Relaxed structures from a DFT study of Ta at the coincidence interface of Mo(110) with β-Si3N4(0001)

They can include metastable forms and reference structures, such as a clean host or a free molecule. Learned potentials proposed many of the starting structures, and made any amorphous part.

A periodic cell (Mo89N64Si48Ta), relaxed in r2SCAN with the first 43 atoms held:
202
Lattice="0 7.7175 0 -13.6428 0 0 -1.589 -1.1952 25.0863" pbc="T T T"
Mo -8.42 0.877 0.298
Mo -11.044 1.123 0.42
Mo -5.679 1.087 0.377
Mo -12.134 3.573 0.398
Mo -6.43 3.648 0.365
Mo -1.152 3.65 0.389
Mo -9.145 3.692 0.401
Mo -12.894 6.326 0.419
Mo -1.97 6.362 0.403
Mo -0.095 1.065 0.539
Mo -3.803 3.901 0.468
Mo -4.747 6.328 0.488
Mo -2.956 1.171 0.599
Mo -10.226 6.048 0.669
Mo -7.429 6.262 0.733
N -11.529 1.501 22.033
N -2.222 1.028 22.066
N -6.637 1.457 22.091
Si -14.833 2.458 22.116
N -9.056 4.964 22.099
N -4.761 5.199 22.065
N -13.46 5.405 22.12
Si -10.848 -0.092 22.189
Si -8.401 1.648 22.213
Si -4.013 3.615 22.18
N -2.261 3.849 22.215
Si -1.586 5.47 22.223
Si -7.99 6.339 22.232
N -9.079 0.025 22.329
N -4.514 -0.034 23.431
Si -12.052 2.371 23.426
N -13.751 2.521 23.428
Si -2.784 0.249 23.51
Si -5.623 1.343 23.496
Si -12.49 5.491 23.542
Si -5.175 6.053 23.508
N -11.491 -0.788 23.635
N -8.998 2.539 23.582
N -4.45 2.666 23.573
N -11.335 4.028 23.596
Si -9.538 4.213 23.588
N -6.906 6.341 23.62
N -2.11 6.243 23.74
Mo -10.159 2.356 2.577
Mo -7.413 2.399 2.602
Mo -0.175 4.974 2.602
Mo -11.988 7.514 2.643
Mo -6.505 -0.107 2.717
Mo -12.908 2.391 2.697
Mo -4.707 2.437 2.673
Mo -1.977 2.444 2.658
Mo -11.085 4.908 2.682
Mo -8.317 4.923 2.743
Mo -5.598 4.966 2.723
Mo -2.887 5.009 2.675
Mo -9.253 7.547 2.682
Mo -1.076 7.536 2.67
Mo -3.813 7.554 2.679
Mo -13.813 1.114 4.888
Mo -11.08 1.099 4.894
Mo -8.363 1.107 4.882
Mo -5.612 1.119 4.889
Mo -2.888 1.117 4.908
Mo -12 3.663 4.891
Mo -9.261 3.661 4.886
Mo -6.522 3.672 4.908
Mo -3.786 3.691 4.909
Mo -1.075 3.697 4.905
Mo -12.898 6.249 4.885
Mo -10.18 6.247 4.896
Mo -7.441 6.254 4.916
Mo -4.715 6.252 4.912
Mo -1.98 6.262 4.91
Mo -12.003 -0.179 7.115
Mo -9.261 -0.175 7.108
Mo -6.527 -0.176 7.137
Mo -3.789 -0.168 7.141
Mo -1.077 -0.174 7.13
Mo -12.91 2.398 7.125
Mo -10.174 2.389 7.103
Mo -7.431 2.403 7.113
Mo -4.704 2.405 7.121
Mo -1.99 2.408 7.134
Mo -13.818 4.965 7.148
Mo -11.091 4.958 7.118
Mo -8.361 4.967 7.11
Mo -5.603 4.978 7.138
Mo -2.893 4.986 7.154
Mo -5.637 1.048 9.313
Mo -11.094 1.125 9.318
Mo -8.347 1.117 9.314
Mo -9.263 3.672 9.327
Mo -6.55 3.698 9.292
Mo -10.175 6.226 9.341
Mo -7.444 6.232 9.341
Mo -12.891 6.254 9.327
Mo -2.921 1.079 9.358
Mo -13.849 1.159 9.365
Mo -11.97 3.662 9.373
Mo -3.804 3.69 9.39
Mo -1.09 3.701 9.39
Mo -4.745 6.24 9.424
Mo -2.017 6.265 9.42
Mo -9.207 -0.148 11.4
Mo -4.811 2.42 11.38
Mo -1.037 -0.206 11.54
Mo -12.02 -0.14 11.469
Mo -7.431 2.417 11.481
Mo -13.605 4.992 11.489
Mo -6.506 -0.098 11.619
Mo -10.21 2.344 11.585
Mo -12.901 2.358 11.591
Mo -8.338 4.844 11.551
Mo -10.989 5.033 11.584
Mo -5.688 5.049 11.644
Mo -2.903 5.025 11.662
Mo -3.822 -0.108 11.775
Ta -2.123 2.282 11.764
N -2.367 0.677 13.146
N -6.779 1.332 13.441
N -11.544 1.417 13.358
N -2.321 3.645 13.381
Si -4.081 3.51 13.501
N -9.127 4.983 13.521
N -4.646 5.176 13.494
Si -1.342 6.105 13.476
Si -10.894 -0.293 13.577
Si -8.52 1.595 13.577
Si -14.253 3.367 13.607
Si -8.005 6.333 13.569
N -9.161 -0.041 13.658
N -13.642 5.021 13.791
N -4.594 0.008 14.706
Si -2.836 0.248 14.808
Si -5.693 1.398 14.829
N -11.351 3.856 14.848
Si -12.026 2.228 14.864
Si -9.602 4.076 14.901
Si -5.241 6.087 14.855
N -13.762 2.474 14.996
N -8.906 2.476 15.011
N -4.601 2.764 14.975
Si -12.425 5.223 15.019
N -6.999 6.258 14.984
N -2.031 6.432 15.005
N -11.44 6.661 15.029
N -2.318 1.082 16.283
N -11.574 1.401 16.345
N -6.62 1.426 16.34
Si -1.218 2.456 16.336
N -2.267 3.877 16.292
N -4.765 5.275 16.34
Si -10.845 -0.197 16.429
N -9.087 -0.011 16.4
Si -8.376 1.606 16.415
Si -4.036 3.666 16.357
N -9.106 4.898 16.376
N -13.424 5.301 16.449
Si -1.544 5.485 16.384
Si -8.029 6.29 16.406
N -4.56 0.013 17.734
Si -2.802 0.211 17.745
Si -5.609 1.432 17.77
Si -12.106 2.268 17.767
N -13.878 2.406 17.785
N -8.857 2.471 17.847
N -4.545 2.84 17.805
N -11.384 3.879 17.8
Si -9.618 4.064 17.817
Si -5.275 6.117 17.782
N -7.04 6.279 17.842
N -2.044 6.334 17.822
Si -12.428 5.299 17.864
N -11.361 6.705 17.874
N -2.285 1.031 19.203
N -11.598 1.44 19.215
N -6.594 1.462 19.225
Si -1.225 2.445 19.222
N -2.269 3.866 19.242
N -4.79 5.263 19.225
Si -10.836 -0.151 19.295
N -9.077 0.023 19.32
Si -8.358 1.633 19.291
Si -4.029 3.67 19.253
N -9.096 4.909 19.254
N -13.43 5.345 19.288
Si -1.56 5.481 19.28
Si -8.032 6.317 19.294
Si -2.799 0.191 20.648
Si -12.1 2.322 20.626
N -13.865 2.449 20.644
N -11.357 -0.964 20.748
N -4.56 0.003 20.676
Si -5.606 1.427 20.663
N -8.86 2.483 20.727
N -4.521 2.813 20.691
N -11.38 3.932 20.716
Si -9.603 4.088 20.704
Si -12.426 5.352 20.711
Si -5.277 6.104 20.669
N -7.036 6.31 20.731
N -2.073 6.306 20.732

A periodic cell (Mo89N64Si48Ta), relaxed in r2SCAN with the first 43 atoms held:
202
Lattice="0 7.7175 0 -13.6428 0 0 -1.589 -1.1952 25.0863" pbc="T T T"
Mo -8.42 0.877 0.298
Mo -11.044 1.123 0.42
Mo -5.679 1.087 0.377
Mo -12.134 3.573 0.398
Mo -6.43 3.648 0.365
Mo -1.152 3.65 0.389
Mo -9.145 3.692 0.401
Mo -12.894 6.326 0.419
Mo -1.97 6.362 0.403
Mo -0.095 1.065 0.539
Mo -3.803 3.901 0.468
Mo -4.747 6.328 0.488
Mo -2.956 1.171 0.599
Mo -10.226 6.048 0.669
Mo -7.429 6.262 0.733
N -11.529 1.501 22.033
N -2.222 1.028 22.066
N -6.637 1.457 22.091
Si -14.833 2.458 22.116
N -9.056 4.964 22.099
N -4.761 5.199 22.065
N -13.46 5.405 22.12
Si -10.848 -0.092 22.189
Si -8.401 1.648 22.213
Si -4.013 3.615 22.18
N -2.261 3.849 22.215
Si -1.586 5.47 22.223
Si -7.99 6.339 22.232
N -9.079 0.025 22.329
N -4.514 -0.034 23.431
Si -12.052 2.371 23.426
N -13.751 2.521 23.428
Si -2.784 0.249 23.51
Si -5.623 1.343 23.496
Si -12.49 5.491 23.542
Si -5.175 6.053 23.508
N -11.491 -0.788 23.635
N -8.998 2.539 23.582
N -4.45 2.666 23.573
N -11.335 4.028 23.596
Si -9.538 4.213 23.588
N -6.906 6.341 23.62
N -2.11 6.243 23.74
Mo -10.158 2.355 2.576
Mo -7.412 2.399 2.602
Mo -0.175 4.973 2.603
Mo -11.988 7.514 2.643
Mo -6.503 -0.108 2.719
Mo -12.908 2.391 2.696
Mo -4.706 2.437 2.675
Mo -1.977 2.444 2.659
Mo -11.084 4.908 2.682
Mo -8.316 4.923 2.744
Mo -5.598 4.965 2.725
Mo -2.887 5.01 2.677
Mo -9.251 7.547 2.682
Mo -1.076 7.536 2.671
Mo -3.813 7.554 2.681
Mo -13.814 1.114 4.89
Mo -11.078 1.099 4.893
Mo -8.36 1.107 4.884
Mo -5.611 1.119 4.891
Mo -2.887 1.117 4.91
Mo -11.998 3.662 4.891
Mo -9.258 3.661 4.887
Mo -6.52 3.673 4.909
Mo -3.784 3.69 4.914
Mo -1.073 3.699 4.904
Mo -12.898 6.249 4.886
Mo -10.178 6.247 4.896
Mo -7.437 6.254 4.919
Mo -4.712 6.254 4.918
Mo -1.978 6.26 4.911
Mo -12.001 -0.18 7.118
Mo -9.261 -0.174 7.107
Mo -6.523 -0.175 7.142
Mo -3.786 -0.171 7.142
Mo -1.076 -0.173 7.132
Mo -12.907 2.399 7.123
Mo -10.172 2.39 7.103
Mo -7.426 2.402 7.116
Mo -4.702 2.405 7.126
Mo -1.99 2.404 7.144
Mo -13.816 4.965 7.15
Mo -11.089 4.958 7.116
Mo -8.358 4.969 7.111
Mo -5.598 4.979 7.145
Mo -2.888 4.984 7.161
Mo -5.622 1.045 9.328
Mo -11.093 1.125 9.316
Mo -8.346 1.121 9.312
Mo -9.261 3.671 9.327
Mo -6.549 3.699 9.294
Mo -10.176 6.226 9.34
Mo -7.448 6.233 9.334
Mo -12.893 6.253 9.328
Mo -2.901 1.092 9.369
Mo -13.839 1.161 9.364
Mo -11.967 3.661 9.375
Mo -3.797 3.695 9.393
Mo -1.084 3.702 9.393
Mo -4.731 6.239 9.447
Mo -2.012 6.274 9.429
Mo -9.209 -0.147 11.403
Mo -4.779 2.436 11.365
Mo -1.043 -0.175 11.546
Mo -12.026 -0.141 11.466
Mo -7.423 2.419 11.485
Mo -13.598 4.974 11.504
Mo -6.559 -0.096 11.615
Mo -10.209 2.335 11.585
Mo -12.903 2.36 11.589
Mo -8.343 4.839 11.551
Mo -10.99 5.035 11.58
Mo -5.705 5.055 11.646
Mo -2.086 2.277 11.722
Mo -2.871 4.983 11.675
Ta -3.814 -0.114 11.901
N -2.33 0.683 13.177
N -11.559 1.412 13.349
N -6.804 1.329 13.445
N -2.356 3.627 13.369
Si -4.103 3.501 13.492
N -9.131 4.978 13.523
N -4.638 5.186 13.482
Si -1.36 6.09 13.467
Si -10.908 -0.303 13.573
Si -8.54 1.592 13.577
Si -14.3 3.344 13.595
Si -8.013 6.332 13.569
N -9.177 -0.047 13.661
N -13.669 4.998 13.793
N -4.579 0.017 14.649
Si -2.81 0.261 14.825
Si -5.705 1.402 14.817
N -11.363 3.85 14.844
Si -5.242 6.093 14.844
Si -12.041 2.223 14.856
Si -9.613 4.072 14.901
N -13.78 2.461 14.984
N -8.919 2.473 15.014
N -4.62 2.772 14.973
Si -12.441 5.212 15.013
N -6.999 6.262 14.981
N -2.024 6.438 15.009
N -11.455 6.654 15.026
N -2.321 1.089 16.299
N -11.585 1.397 16.339
N -6.623 1.418 16.335
Si -1.221 2.461 16.337
N -2.273 3.88 16.287
N -4.765 5.285 16.332
Si -10.855 -0.202 16.424
N -9.094 -0.015 16.398
Si -8.382 1.602 16.413
Si -4.042 3.672 16.352
N -9.11 4.896 16.374
Si -1.546 5.485 16.385
Si -8.033 6.288 16.404
N -13.429 5.292 16.451
N -4.563 0.016 17.724
Si -2.805 0.211 17.753
Si -5.613 1.435 17.765
Si -12.107 2.266 17.764
N -13.879 2.409 17.784
N -8.858 2.469 17.845
N -4.552 2.846 17.8
N -11.385 3.876 17.798
Si -9.618 4.062 17.816
Si -5.279 6.119 17.778
N -7.043 6.278 17.84
N -2.046 6.335 17.823
Si -12.43 5.295 17.864
N -11.365 6.702 17.872
N -2.287 1.032 19.207
N -11.6 1.438 19.213
N -6.595 1.461 19.223
Si -1.226 2.446 19.222
N -2.271 3.867 19.24
N -4.791 5.266 19.221
Si -10.838 -0.153 19.293
N -9.079 0.022 19.319
Si -8.359 1.631 19.29
Si -4.032 3.672 19.25
N -9.097 4.907 19.253
N -13.431 5.343 19.288
Si -1.561 5.48 19.28
Si -8.033 6.315 19.293
Si -12.1 2.321 20.625
N -13.866 2.449 20.643
N -11.357 -0.964 20.747
N -4.561 0.003 20.674
Si -2.799 0.191 20.651
Si -5.606 1.428 20.662
N -8.86 2.482 20.727
N -4.522 2.814 20.689
N -11.38 3.931 20.715
Si -9.603 4.087 20.704
Si -12.426 5.351 20.711
Si -5.278 6.104 20.669
N -7.036 6.31 20.73
N -2.074 6.305 20.732

A periodic cell (Mo89N64Si48Ta), relaxed in r2SCAN with the first 43 atoms held:
202
Lattice="0 7.7175 0 -13.6428 0 0 -1.589 -1.1952 25.0863" pbc="T T T"
Mo -8.42 0.877 0.298
Mo -11.044 1.123 0.42
Mo -5.679 1.087 0.377
Mo -12.134 3.573 0.398
Mo -6.43 3.648 0.365
Mo -1.152 3.65 0.389
Mo -9.145 3.692 0.401
Mo -12.894 6.326 0.419
Mo -1.97 6.362 0.403
Mo -0.095 1.065 0.539
Mo -3.803 3.901 0.468
Mo -4.747 6.328 0.488
Mo -2.956 1.171 0.599
Mo -10.226 6.048 0.669
Mo -7.429 6.262 0.733
N -11.529 1.501 22.033
N -2.222 1.028 22.066
N -6.637 1.457 22.091
Si -14.833 2.458 22.116
N -9.056 4.964 22.099
N -4.761 5.199 22.065
N -13.46 5.405 22.12
Si -10.848 -0.092 22.189
Si -8.401 1.648 22.213
Si -4.013 3.615 22.18
N -2.261 3.849 22.215
Si -1.586 5.47 22.223
Si -7.99 6.339 22.232
N -9.079 0.025 22.329
N -4.514 -0.034 23.431
Si -12.052 2.371 23.426
N -13.751 2.521 23.428
Si -2.784 0.249 23.51
Si -5.623 1.343 23.496
Si -12.49 5.491 23.542
Si -5.175 6.053 23.508
N -11.491 -0.788 23.635
N -8.998 2.539 23.582
N -4.45 2.666 23.573
N -11.335 4.028 23.596
Si -9.538 4.213 23.588
N -6.906 6.341 23.62
N -2.11 6.243 23.74
Mo -10.154 2.353 2.574
Mo -7.409 2.398 2.603
Mo -0.169 4.971 2.601
Mo -11.982 7.512 2.641
Mo -6.499 -0.109 2.717
Mo -12.901 2.388 2.696
Mo -4.702 2.436 2.67
Mo -1.972 2.441 2.656
Mo -11.077 4.906 2.683
Mo -8.311 4.921 2.743
Mo -5.594 4.964 2.723
Mo -2.882 5.007 2.674
Mo -9.247 7.544 2.682
Mo -1.07 7.533 2.667
Mo -3.809 7.553 2.679
Mo -13.8 1.109 4.884
Mo -11.067 1.095 4.894
Mo -8.354 1.105 4.881
Mo -5.603 1.115 4.892
Mo -2.876 1.113 4.901
Mo -11.987 3.658 4.888
Mo -9.248 3.659 4.889
Mo -6.512 3.672 4.908
Mo -3.776 3.688 4.905
Mo -1.061 3.694 4.898
Mo -12.887 6.245 4.884
Mo -10.171 6.244 4.894
Mo -7.431 6.251 4.917
Mo -4.704 6.251 4.913
Mo -1.97 6.257 4.906
Mo -11.985 -0.182 7.116
Mo -9.241 -0.177 7.115
Mo -6.518 -0.174 7.132
Mo -3.778 -0.181 7.14
Mo -1.062 -0.176 7.127
Mo -12.89 2.396 7.118
Mo -10.158 2.387 7.105
Mo -7.416 2.405 7.117
Mo -4.684 2.399 7.117
Mo -1.972 2.399 7.129
Mo -13.797 4.961 7.138
Mo -11.074 4.957 7.118
Mo -8.35 4.967 7.108
Mo -5.589 4.975 7.134
Mo -2.87 4.976 7.14
Mo -11.075 1.12 9.319
Mo -8.329 1.111 9.319
Mo -5.623 1.052 9.304
Mo -9.248 3.669 9.33
Mo -6.534 3.686 9.284
Mo -10.159 6.223 9.343
Mo -12.878 6.25 9.329
Mo -2.88 1.088 9.355
Mo -13.822 1.158 9.359
Mo -11.953 3.658 9.373
Mo -3.779 3.693 9.375
Mo -1.067 3.694 9.373
Mo -7.409 6.224 9.361
Mo -4.706 6.257 9.389
Mo -1.985 6.265 9.401
Mo -9.195 -0.149 11.406
Mo -4.726 2.401 11.369
Mo -12.019 -0.151 11.465
Mo -1.036 -0.179 11.54
Mo -7.389 2.422 11.493
Mo -13.604 4.964 11.493
Mo -6.49 -0.072 11.62
Mo -10.199 2.33 11.583
Mo -12.89 2.357 11.586
Mo -8.358 4.839 11.561
Mo -10.982 5.032 11.581
Mo -2.819 4.98 11.638
Mo -3.784 -0.065 11.708
Mo -2.056 2.273 11.717
Ta -5.635 4.987 11.712
N -2.358 0.663 13.127
N -11.554 1.414 13.349
N -2.363 3.65 13.355
N -6.794 1.327 13.46
Si -4.102 3.501 13.508
N -9.142 4.983 13.533
N -4.7 5.172 13.539
Si -1.333 6.115 13.469
Si -10.902 -0.301 13.574
Si -8.529 1.594 13.58
Si -14.308 3.354 13.594
Si -8.017 6.329 13.579
N -9.17 -0.044 13.661
N -13.661 5.001 13.788
N -4.602 0.01 14.736
Si -2.845 0.25 14.801
Si -5.705 1.394 14.841
N -11.367 3.849 14.848
Si -12.045 2.224 14.854
Si -9.618 4.072 14.908
Si -5.26 6.1 14.892
N -13.787 2.464 14.977
N -8.92 2.474 15.015
N -4.612 2.761 14.983
Si -12.44 5.213 15.014
N -7.016 6.267 15
N -2.037 6.433 14.995
N -11.456 6.656 15.026
N -2.327 1.081 16.281
N -11.594 1.398 16.338
Si -1.23 2.453 16.331
N -2.278 3.877 16.284
Si -10.862 -0.198 16.426
N -9.104 -0.01 16.405
N -6.633 1.427 16.351
Si -8.389 1.606 16.419
Si -4.046 3.665 16.363
N -9.12 4.898 16.382
N -13.436 5.296 16.446
N -4.777 5.274 16.359
Si -1.554 5.485 16.378
Si -8.047 6.292 16.416
N -4.57 0.013 17.744
Si -2.812 0.211 17.745
Si -5.618 1.431 17.776
Si -12.116 2.267 17.763
N -13.887 2.407 17.779
N -4.552 2.839 17.81
N -11.394 3.877 17.8
Si -9.628 4.063 17.822
Si -5.285 6.117 17.796
N -7.051 6.281 17.849
N -2.053 6.333 17.818
N -8.868 2.471 17.851
Si -12.438 5.298 17.862
N -11.373 6.704 17.872
N -2.289 1.031 19.202
N -11.606 1.439 19.212
N -6.601 1.463 19.231
Si -1.231 2.445 19.219
N -2.274 3.867 19.24
N -4.796 5.261 19.232
Si -10.844 -0.152 19.293
N -9.085 0.023 19.323
Si -8.365 1.632 19.294
Si -4.034 3.67 19.256
N -9.104 4.909 19.257
N -13.436 5.345 19.288
Si -1.566 5.481 19.278
Si -8.04 6.317 19.299
Si -2.801 0.191 20.649
Si -12.103 2.321 20.625
N -13.868 2.448 20.641
N -11.361 -0.964 20.748
N -4.563 0.003 20.679
Si -5.608 1.427 20.665
N -8.864 2.483 20.73
N -4.522 2.812 20.693
N -11.384 3.931 20.716
Si -9.607 4.087 20.707
Si -12.429 5.352 20.709
Si -5.28 6.105 20.674
N -7.038 6.311 20.733
N -2.076 6.305 20.732

A periodic cell (Mo89N64Si48Ta), relaxed in r2SCAN with the first 43 atoms held:
202
Lattice="0 7.7175 0 -13.6428 0 0 -1.589 -1.1952 25.0863" pbc="T T T"
Mo -8.42 0.877 0.298
Mo -11.044 1.123 0.42
Mo -5.679 1.087 0.377
Mo -12.134 3.573 0.398
Mo -6.43 3.648 0.365
Mo -1.152 3.65 0.389
Mo -9.145 3.692 0.401
Mo -12.894 6.326 0.419
Mo -1.97 6.362 0.403
Mo -0.095 1.065 0.539
Mo -3.803 3.901 0.468
Mo -4.747 6.328 0.488
Mo -2.956 1.171 0.599
Mo -10.226 6.048 0.669
Mo -7.429 6.262 0.733
N -11.529 1.501 22.033
N -2.222 1.028 22.066
N -6.637 1.457 22.091
Si -14.833 2.458 22.116
N -9.056 4.964 22.099
N -4.761 5.199 22.065
N -13.46 5.405 22.12
Si -10.848 -0.092 22.189
Si -8.401 1.648 22.213
Si -4.013 3.615 22.18
N -2.261 3.849 22.215
Si -1.586 5.47 22.223
Si -7.99 6.339 22.232
N -9.079 0.025 22.329
N -4.514 -0.034 23.431
Si -12.052 2.371 23.426
N -13.751 2.521 23.428
Si -2.784 0.249 23.51
Si -5.623 1.343 23.496
Si -12.49 5.491 23.542
Si -5.175 6.053 23.508
N -11.491 -0.788 23.635
N -8.998 2.539 23.582
N -4.45 2.666 23.573
N -11.335 4.028 23.596
Si -9.538 4.213 23.588
N -6.906 6.341 23.62
N -2.11 6.243 23.74
Mo -10.154 2.354 2.576
Mo -7.41 2.398 2.603
Mo -0.167 4.973 2.603
Mo -11.982 7.512 2.643
Mo -6.498 -0.108 2.715
Mo -12.901 2.389 2.7
Mo -4.701 2.437 2.673
Mo -1.971 2.443 2.656
Mo -11.078 4.907 2.685
Mo -8.311 4.922 2.745
Mo -5.593 4.965 2.725
Mo -2.88 5.009 2.678
Mo -9.247 7.545 2.683
Mo -1.068 7.535 2.671
Mo -3.807 7.553 2.679
Mo -13.801 1.11 4.888
Mo -11.066 1.095 4.902
Mo -8.35 1.107 4.879
Mo -5.602 1.117 4.888
Mo -2.874 1.114 4.907
Mo -11.985 3.66 4.895
Mo -9.25 3.659 4.889
Mo -6.51 3.672 4.907
Mo -3.775 3.689 4.907
Mo -1.06 3.694 4.908
Mo -12.887 6.246 4.891
Mo -10.168 6.246 4.901
Mo -7.432 6.252 4.922
Mo -4.702 6.253 4.913
Mo -1.968 6.259 4.907
Mo -11.987 -0.179 7.12
Mo -9.247 -0.182 7.123
Mo -6.513 -0.178 7.136
Mo -3.776 -0.173 7.136
Mo -1.058 -0.174 7.14
Mo -12.887 2.399 7.129
Mo -10.153 2.384 7.108
Mo -7.418 2.401 7.117
Mo -4.683 2.401 7.118
Mo -1.97 2.403 7.134
Mo -13.799 4.966 7.145
Mo -11.072 4.956 7.124
Mo -8.342 4.961 7.11
Mo -5.588 4.973 7.138
Mo -2.872 4.983 7.151
Mo -5.618 1.048 9.311
Mo -11.074 1.114 9.324
Mo -8.317 1.119 9.32
Mo -6.521 3.689 9.284
Mo -10.146 6.233 9.334
Mo -7.412 6.231 9.345
Mo -2.889 1.085 9.364
Mo -13.824 1.153 9.365
Mo -11.954 3.656 9.379
Mo -9.256 3.675 9.352
Mo -3.777 3.694 9.378
Mo -1.074 3.69 9.382
Mo -12.864 6.233 9.355
Mo -4.716 6.239 9.42
Mo -1.994 6.266 9.414
Mo -9.176 -0.156 11.396
Mo -4.743 2.425 11.359
Mo -12.011 -0.162 11.477
Mo -1.037 -0.176 11.546
Mo -7.381 2.406 11.497
Mo -8.264 4.844 11.534
Mo -13.646 4.966 11.497
Mo -6.474 -0.091 11.624
Mo -10.161 2.308 11.584
Mo -12.873 2.376 11.577
Mo -3.787 -0.065 11.735
Mo -2.076 2.27 11.725
Mo -5.65 5.029 11.651
Mo -2.859 4.994 11.656
Ta -10.925 4.994 11.769
N -2.354 0.67 13.138
N -11.556 1.406 13.349
N -2.368 3.641 13.362
N -6.793 1.326 13.452
Si -4.112 3.508 13.498
N -9.237 5.016 13.506
N -4.672 5.175 13.504
Si -1.362 6.106 13.47
Si -10.899 -0.294 13.588
Si -8.527 1.6 13.581
Si -14.311 3.355 13.59
Si -8.042 6.325 13.561
N -9.17 -0.032 13.665
N -13.678 5.007 13.798
N -4.61 0.008 14.72
Si -2.851 0.252 14.806
Si -5.707 1.394 14.833
Si -12.055 2.222 14.847
N -11.382 3.859 14.818
Si -9.63 4.08 14.902
Si -5.264 6.089 14.856
N -13.793 2.462 14.974
N -8.915 2.491 15.012
N -4.62 2.762 14.974
Si -12.458 5.226 15.021
N -7.03 6.243 14.974
N -2.047 6.435 15.002
N -11.467 6.666 15.037
N -2.334 1.083 16.283
N -11.593 1.41 16.335
N -6.635 1.424 16.344
Si -1.235 2.455 16.329
N -2.284 3.878 16.284
N -4.785 5.275 16.339
Si -10.866 -0.19 16.43
N -9.107 -0.003 16.4
Si -8.39 1.613 16.416
Si -4.053 3.667 16.354
N -9.131 4.905 16.374
Si -1.564 5.486 16.381
Si -8.05 6.295 16.404
N -13.444 5.3 16.454
N -4.573 0.013 17.737
Si -2.816 0.212 17.746
Si -5.621 1.432 17.771
Si -12.119 2.273 17.762
N -13.89 2.409 17.777
N -8.868 2.477 17.849
N -4.557 2.84 17.803
N -11.397 3.883 17.792
Si -9.631 4.068 17.818
Si -5.289 6.117 17.782
N -7.055 6.281 17.837
N -2.059 6.334 17.821
Si -12.441 5.304 17.865
N -11.377 6.711 17.875
N -2.292 1.032 19.202
N -11.606 1.445 19.21
N -6.602 1.463 19.228
Si -1.233 2.445 19.219
N -2.277 3.867 19.239
N -4.8 5.263 19.223
Si -10.845 -0.147 19.295
N -9.086 0.027 19.319
Si -8.365 1.636 19.291
Si -4.037 3.671 19.251
N -9.107 4.912 19.253
N -13.439 5.347 19.29
Si -1.569 5.481 19.279
Si -8.041 6.319 19.293
Si -2.802 0.191 20.649
Si -12.104 2.323 20.625
N -13.869 2.449 20.64
N -11.361 -0.962 20.747
N -4.564 0.003 20.676
Si -5.609 1.428 20.663
N -8.863 2.485 20.729
N -4.524 2.813 20.691
N -11.384 3.933 20.714
Si -9.607 4.089 20.705
Si -12.43 5.354 20.71
Si -5.281 6.104 20.669
N -7.04 6.311 20.729
N -2.077 6.306 20.733
